Relaxed structures from a DFT study of these cases:
- perovskite CaTiO3 with 7 Hf for Ti in 8 formula units; one quasi-random cell, stress-free
- perovskite CaHfO3; stress-free

They can include metastable forms, forms that only their symmetry keeps from distorting, and reference structures, such as a clean host or a free molecule. Many lattices were held, and may come from another functional. Learned potentials proposed many of the starting structures, and made any amorphous part.

A crystal, started in the perovskite structure (Ca8Hf7TiO24), relaxed in PBEsol with the lattice free:
{"group": "P-1", "cell": {"a": 7.897, "b": 7.915, "c": 7.918, "alpha": 88.15, "beta": 89.89, "gamma": 89.81}, "sites": [["Ca", "2i", 0.2442, 0.2726, 0.2847], ["Ca", "2i", 0.2449, 0.2856, 0.7634], ["Ca", "2i", 0.247, 0.7777, 0.2725], ["Ca", "2i", 0.2485, 0.7673, 0.7808], ["Hf", "1a", 0, 0, 0], ["Hf", "1b", 0, 0, 0.5], ["Hf", "1c", 0, 0.5, 0], ["Hf", "1d", 0.5, 0, 0], ["Hf", "1e", 0.5, 0.5, 0], ["Hf", "1f", 0.5, 0, 0.5], ["Hf", "1h", 0.5, 0.5, 0.5], ["O", "2i", 0.0477, 0.2566, 0.5453], ["O", "2i", 0.0488, 0.545, 0.7417], ["O", "2i", 0.0572, 0.0489, 0.2491], ["O", "2i", 0.0591, 0.7482, 0.0475], ["O", "2i", 0.2423, 0.53, 0.4389], ["O", "2i", 0.2495, 0.4259, 0.0309], ["O", "2i", 0.2496, 0.0355, 0.9232], ["O", "2i", 0.2497, 0.9297, 0.5352], ["O", "2i", 0.4395, 0.7484, 0.0513], ["O", "2i", 0.4414, 0.0538, 0.2489], ["O", "2i", 0.446, 0.2492, 0.554], ["O", "2i", 0.4468, 0.5521, 0.7482], ["Ti", "1g", 0, 0.5, 0.5]]}

A crystal, started in the perovskite structure (Ca8Hf7TiO24), relaxed in r2SCAN+rVV10 with the lattice free:
{"group": "P-1", "cell": {"a": 7.902, "b": 7.92, "c": 7.923, "alpha": 88.19, "beta": 89.9, "gamma": 89.83}, "sites": [["Ca", "2i", 0.2446, 0.2726, 0.2843], ["Ca", "2i", 0.2452, 0.2851, 0.7636], ["Ca", "2i", 0.2471, 0.7774, 0.2726], ["Ca", "2i", 0.2484, 0.7673, 0.7802], ["Hf", "1a", 0, 0, 0], ["Hf", "1b", 0, 0, 0.5], ["Hf", "1c", 0, 0.5, 0], ["Hf", "1d", 0.5, 0, 0], ["Hf", "1e", 0.5, 0.5, 0], ["Hf", "1f", 0.5, 0, 0.5], ["Hf", "1h", 0.5, 0.5, 0.5], ["O", "2i", 0.0469, 0.2564, 0.5457], ["O", "2i", 0.0479, 0.5453, 0.7417], ["O", "2i", 0.0562, 0.049, 0.2491], ["O", "2i", 0.058, 0.7481, 0.0476], ["O", "2i", 0.2424, 0.5298, 0.44], ["O", "2i", 0.2495, 0.4272, 0.0305], ["O", "2i", 0.2496, 0.0352, 0.9244], ["O", "2i", 0.2496, 0.9312, 0.5351], ["O", "2i", 0.4408, 0.7484, 0.0516], ["O", "2i", 0.4424, 0.0538, 0.2489], ["O", "2i", 0.4473, 0.2491, 0.5541], ["O", "2i", 0.4482, 0.5523, 0.7482], ["Ti", "1g", 0, 0.5, 0.5]]}

A crystal, started in the perovskite structure (Ca8Hf7TiO24), relaxed in LDA with the lattice free:
{"group": "P-1", "cell": {"a": 7.82, "b": 7.843, "c": 7.846, "alpha": 88.0, "beta": 89.9, "gamma": 89.81}, "sites": [["Ca", "2i", 0.2442, 0.2734, 0.2864], ["Ca", "2i", 0.2446, 0.2874, 0.764], ["Ca", "2i", 0.247, 0.7793, 0.2734], ["Ca", "2i", 0.2482, 0.7679, 0.7825], ["Hf", "1a", 0, 0, 0], ["Hf", "1b", 0, 0, 0.5], ["Hf", "1c", 0, 0.5, 0], ["Hf", "1d", 0.5, 0, 0], ["Hf", "1e", 0.5, 0.5, 0], ["Hf", "1f", 0.5, 0, 0.5], ["Hf", "1h", 0.5, 0.5, 0.5], ["O", "2i", 0.0488, 0.2566, 0.5463], ["O", "2i", 0.0501, 0.546, 0.7414], ["O", "2i", 0.0588, 0.0502, 0.249], ["O", "2i", 0.0608, 0.748, 0.0487], ["O", "2i", 0.2421, 0.5306, 0.4371], ["O", "2i", 0.2496, 0.4234, 0.0316], ["O", "2i", 0.2496, 0.0361, 0.9206], ["O", "2i", 0.2497, 0.9271, 0.5359], ["O", "2i", 0.4376, 0.7483, 0.0521], ["O", "2i", 0.4394, 0.0546, 0.2488], ["O", "2i", 0.444, 0.249, 0.5549], ["O", "2i", 0.4449, 0.553, 0.7481], ["Ti", "1g", 0, 0.5, 0.5]]}
